Relaxed structures: P-6m2 WN(0001) on Pnma Ni2Si(001)

8 cells of WN(0001) on 3 of Ni2Si(001), with [10-10] along [100]; the film is strained by −0.3% and −2.5% in the plane and +1.2% along its normal. The learned potential PET-MAD placed the film on the substrate, for up to three pairs of terminations. DFT then relaxed up to 6 Å on each side of the interface, with the rest of the substrate held and the rest of the film rigid, and the same atoms of each slab alone.

The strained slab of P-6m2 WN(0001) alone (32 N and 32 W atoms), relaxed in r2SCAN+rVV10:
64
Lattice="0 4.9128 0 -11.094 0 0 0 0 23.04" pbc="T T F"
W -9.352 2.155 6.57
W -6.579 2.155 6.57
W -3.805 2.155 6.571
W -1.032 2.155 6.571
W -10.739 4.611 6.571
W -7.965 4.611 6.571
W -5.192 4.611 6.571
W -2.418 4.612 6.571
N -10.739 1.309 8.013
N -7.965 1.309 8.014
N -5.192 1.309 8.013
N -2.418 1.309 8.013
N -9.352 3.766 8.014
N -6.578 3.766 8.014
N -3.805 3.766 8.013
N -1.032 3.766 8.013
W -9.352 2.124 9.447
W -6.578 2.124 9.447
W -3.805 2.124 9.447
W -1.032 2.124 9.447
W -10.739 4.58 9.447
W -7.965 4.58 9.447
W -5.192 4.58 9.447
W -2.418 4.58 9.447
N -10.739 1.307 10.916
N -7.965 1.307 10.916
N -5.192 1.307 10.916
N -2.418 1.307 10.916
N -9.352 3.764 10.916
N -6.579 3.764 10.916
N -3.805 3.764 10.916
N -1.032 3.764 10.916
W -9.352 2.134 12.357
W -6.579 2.134 12.357
W -3.805 2.134 12.357
W -1.032 2.134 12.357
W -10.739 4.59 12.357
W -7.965 4.59 12.357
W -5.192 4.59 12.357
W -2.418 4.59 12.357
N -10.738 1.303 13.745
N -7.964 1.303 13.745
N -5.191 1.303 13.745
N -2.418 1.303 13.745
N -9.351 3.76 13.745
N -6.578 3.76 13.745
N -3.804 3.76 13.745
N -1.031 3.76 13.745
W -9.35 2.114 15.273
W -6.576 2.114 15.273
W -3.802 2.114 15.273
W -1.029 2.114 15.273
W -10.736 4.571 15.273
W -7.963 4.571 15.273
W -5.189 4.571 15.273
W -2.416 4.571 15.273
N -10.735 1.28 16.419
N -7.962 1.28 16.419
N -5.188 1.28 16.419
N -2.415 1.28 16.419
N -9.349 3.736 16.419
N -6.575 3.736 16.419
N -3.802 3.736 16.419
N -1.028 3.736 16.419

The interface (32 N, 48 Ni, 24 Si and 32 W atoms), relaxed in r2SCAN+rVV10:
136
Lattice="0 4.9128 0 -11.094 0 0 0 0 38.4" pbc="T T F"
Ni -8.32 0.114 6.795
Ni -4.622 0.114 6.795
Ni -0.924 0.114 6.795
Ni -8.321 2.608 7.253
Ni -4.623 2.608 7.253
Ni -0.925 2.608 7.253
Si -10.17 1.34 7.569
Si -6.472 1.34 7.569
Si -2.774 1.34 7.569
Ni -10.169 4.005 8.113
Ni -6.471 4.005 8.113
Ni -2.774 4.005 8.113
Ni -8.321 0.775 9.047
Ni -4.623 0.775 9.047
Ni -0.925 0.775 9.047
Si -8.319 3.423 9.359
Si -4.622 3.423 9.359
Si -0.923 3.423 9.359
Ni -10.169 2.183 10.011
Ni -6.471 2.183 10.011
Ni -2.773 2.183 10.011
Ni -10.171 4.636 10.599
Ni -6.473 4.636 10.599
Ni -2.775 4.636 10.599
Si -8.32 0.968 11.277
Si -4.622 0.968 11.277
Si -0.924 0.968 11.277
Ni -8.321 3.257 11.64
Ni -4.623 3.257 11.64
Ni -0.925 3.257 11.64
Ni -10.169 1.616 12.471
Ni -6.471 1.616 12.471
Ni -2.773 1.616 12.471
Si -10.169 3.886 12.851
Si -6.471 3.886 12.851
Si -2.773 3.886 12.851
Ni -8.32 0.21 13.497
Ni -4.622 0.21 13.497
Ni -0.924 0.21 13.497
Ni -8.32 2.667 14.105
Ni -4.622 2.667 14.105
Ni -0.924 2.667 14.105
Si -10.17 1.416 14.729
Si -6.454 1.423 14.757
Si -2.791 1.423 14.757
Ni -10.17 4.064 15.101
Ni -6.437 4.059 15.16
Ni -2.809 4.059 15.159
Ni -8.318 0.824 15.93
Ni -0.929 0.824 15.93
Ni -4.623 0.815 16.021
Si -8.308 3.482 16.327
Si -0.939 3.482 16.327
Si -4.624 3.454 16.507
Ni -10.171 2.225 16.924
Ni -6.483 2.225 17.018
Ni -2.764 2.225 17.017
Ni -10.172 4.703 17.515
Ni -6.407 4.685 17.681
Ni -2.839 4.685 17.68
Si -8.357 0.961 18.19
Si -0.892 0.962 18.191
Si -4.624 1.235 18.252
Ni -8.42 3.23 18.575
Ni -0.829 3.23 18.576
Ni -10.171 1.595 19.471
Ni -4.626 3.15 19.475
Ni -6.751 1.649 19.578
Ni -2.5 1.649 19.578
Si -10.172 4.112 19.714
Si -6.794 4.069 19.819
Si -2.458 4.069 19.818
W -4.626 0.567 20.636
W -8.729 2.942 21.518
W -0.524 2.942 21.516
W -10.174 0.556 21.799
W -5.907 2.868 21.838
W -3.346 2.869 21.838
W -7.288 0.517 21.867
W -1.965 0.517 21.867
N -10.174 3.732 23.104
N -8.778 1.339 23.225
N -0.476 1.339 23.226
N -7.405 3.744 23.225
N -1.849 3.744 23.225
N -6.018 1.307 23.394
N -3.236 1.307 23.394
N -4.627 3.74 23.417
W -8.813 2.976 24.593
W -0.44 2.976 24.592
W -10.174 0.463 24.652
W -7.424 0.475 24.685
W -4.627 0.48 24.655
W -1.83 0.475 24.685
W -6.033 2.945 24.705
W -3.221 2.945 24.705
N -8.794 1.308 26.128
N -6.029 1.306 26.127
N -3.225 1.306 26.127
N -0.459 1.308 26.129
N -10.174 3.766 26.123
N -7.416 3.765 26.115
N -4.627 3.762 26.138
N -1.837 3.765 26.115
W -10.174 0.471 27.562
W -7.4 0.471 27.562
W -4.627 0.471 27.562
W -1.853 0.471 27.562
W -8.787 2.927 27.562
W -6.013 2.927 27.562
W -3.24 2.927 27.562
W -0.466 2.927 27.562
N -8.786 1.302 28.951
N -6.012 1.302 28.951
N -3.239 1.302 28.951
N -0.465 1.302 28.951
N -10.173 3.758 28.951
N -7.399 3.758 28.951
N -4.626 3.758 28.951
N -1.852 3.758 28.951
W -10.171 0.49 30.479
W -7.397 0.49 30.479
W -4.624 0.49 30.479
W -1.85 0.49 30.479
W -8.784 2.947 30.479
W -6.011 2.947 30.479
W -3.237 2.947 30.479
W -0.464 2.947 30.479
N -8.783 1.325 31.625
N -6.01 1.325 31.625
N -3.236 1.325 31.625
N -0.463 1.325 31.625
N -10.17 3.781 31.625
N -7.396 3.781 31.625
N -4.623 3.781 31.625
N -1.849 3.781 31.625

The interface (32 N, 48 Ni, 24 Si and 32 W atoms), relaxed in r2SCAN+rVV10:
136
Lattice="0 4.9128 0 -11.094 0 0 0 0 38.4" pbc="T T F"
Ni -10.171 4.707 6.78
Ni -6.473 4.707 6.78
Ni -2.775 4.707 6.78
Si -8.322 0.964 7.264
Si -4.623 0.964 7.264
Si -0.926 0.964 7.264
Ni -8.323 3.278 7.643
Ni -4.625 3.278 7.643
Ni -0.927 3.278 7.643
Ni -10.171 1.688 8.437
Ni -6.473 1.688 8.437
Ni -2.775 1.688 8.437
Si -10.17 3.917 8.863
Si -6.472 3.917 8.863
Si -2.774 3.917 8.863
Ni -8.323 0.258 9.552
Ni -4.625 0.258 9.552
Ni -0.927 0.258 9.552
Ni -8.322 2.707 10.104
Ni -4.624 2.707 10.104
Ni -0.926 2.707 10.104
Si -10.17 1.476 10.743
Si -6.472 1.476 10.743
Si -2.774 1.476 10.743
Ni -10.171 4.104 11.136
Ni -6.473 4.104 11.136
Ni -2.775 4.104 11.136
Ni -8.32 0.84 11.969
Ni -4.622 0.84 11.969
Ni -0.924 0.84 11.969
Si -8.32 3.483 12.349
Si -4.622 3.483 12.349
Si -0.924 3.483 12.349
Ni -10.169 2.246 12.996
Ni -6.471 2.246 12.996
Ni -2.773 2.246 12.996
Ni -10.169 4.702 13.604
Ni -6.471 4.702 13.604
Ni -2.773 4.702 13.604
Si -8.32 1.026 14.25
Si -4.622 1.026 14.25
Si -0.924 1.026 14.25
Ni -8.321 3.315 14.657
Ni -4.638 3.313 14.652
Ni -0.909 3.313 14.652
Ni -10.168 1.649 15.44
Ni -6.474 1.65 15.44
Ni -2.773 1.667 15.416
Si -10.171 3.889 15.933
Si -6.471 3.889 15.933
Si -2.774 3.902 15.865
Ni -8.321 0.239 16.495
Ni -4.627 0.272 16.474
Ni -0.921 0.272 16.475
Ni -8.322 2.693 17.176
Ni -4.651 2.741 17.201
Ni -0.898 2.741 17.201
Si -2.775 1.464 17.638
Si -10.155 1.353 17.658
Si -6.488 1.353 17.658
Ni -2.775 4.223 18.114
Ni -10.117 4.079 18.268
Ni -6.527 4.079 18.267
Ni -8.322 0.739 19.022
Ni -4.584 0.847 18.983
Ni -0.967 0.847 18.984
Si -4.703 3.616 19.518
Si -0.847 3.615 19.52
Ni -2.776 2.428 19.664
Si -8.322 3.38 19.671
Ni -10.262 2.017 19.819
Ni -6.382 2.018 19.819
W -2.776 0.144 20.753
W -8.324 0.466 21.539
W -5.405 0.359 21.749
W -0.148 0.359 21.749
W -4.106 2.714 21.829
W -1.449 2.714 21.83
W -9.734 2.958 21.873
W -6.914 2.957 21.874
N -9.708 1.222 23.194
N -6.94 1.222 23.194
N -8.324 3.727 23.283
N -5.511 3.685 23.266
N -0.043 3.685 23.266
N -4.181 1.174 23.367
N -1.374 1.174 23.367
N -2.777 3.575 23.384
W -2.777 0.349 24.635
W -8.324 0.455 24.617
W -11.057 0.403 24.682
W -5.591 0.402 24.682
W -9.714 2.814 24.692
W -6.934 2.814 24.692
W -4.168 2.806 24.714
W -1.386 2.806 24.714
N -9.704 1.2 26.148
N -6.944 1.2 26.148
N -4.169 1.183 26.138
N -1.385 1.183 26.138
N -2.777 3.648 26.142
N -11.088 3.662 26.119
N -5.56 3.662 26.119
N -8.324 3.644 26.162
W -8.324 0.357 27.58
W -5.551 0.357 27.58
W -2.777 0.357 27.58
W -0.004 0.357 27.58
W -9.711 2.813 27.58
W -6.937 2.813 27.58
W -4.164 2.813 27.58
W -1.39 2.813 27.58
N -9.71 1.188 28.968
N -6.936 1.188 28.968
N -4.163 1.188 28.968
N -1.389 1.188 28.968
N -8.323 3.644 28.968
N -5.55 3.644 28.968
N -2.776 3.644 28.968
N -0.003 3.644 28.968
W -8.321 0.377 30.497
W -5.548 0.377 30.497
W -2.774 0.377 30.497
W -0.001 0.377 30.497
W -9.708 2.833 30.497
W -6.934 2.833 30.497
W -4.161 2.833 30.497
W -1.387 2.833 30.497
N -9.707 1.211 31.643
N -6.934 1.211 31.643
N -4.16 1.211 31.643
N -1.387 1.211 31.643
N -8.32 3.667 31.643
N -5.547 3.667 31.643
N -2.773 3.667 31.643
N 0 3.667 31.643
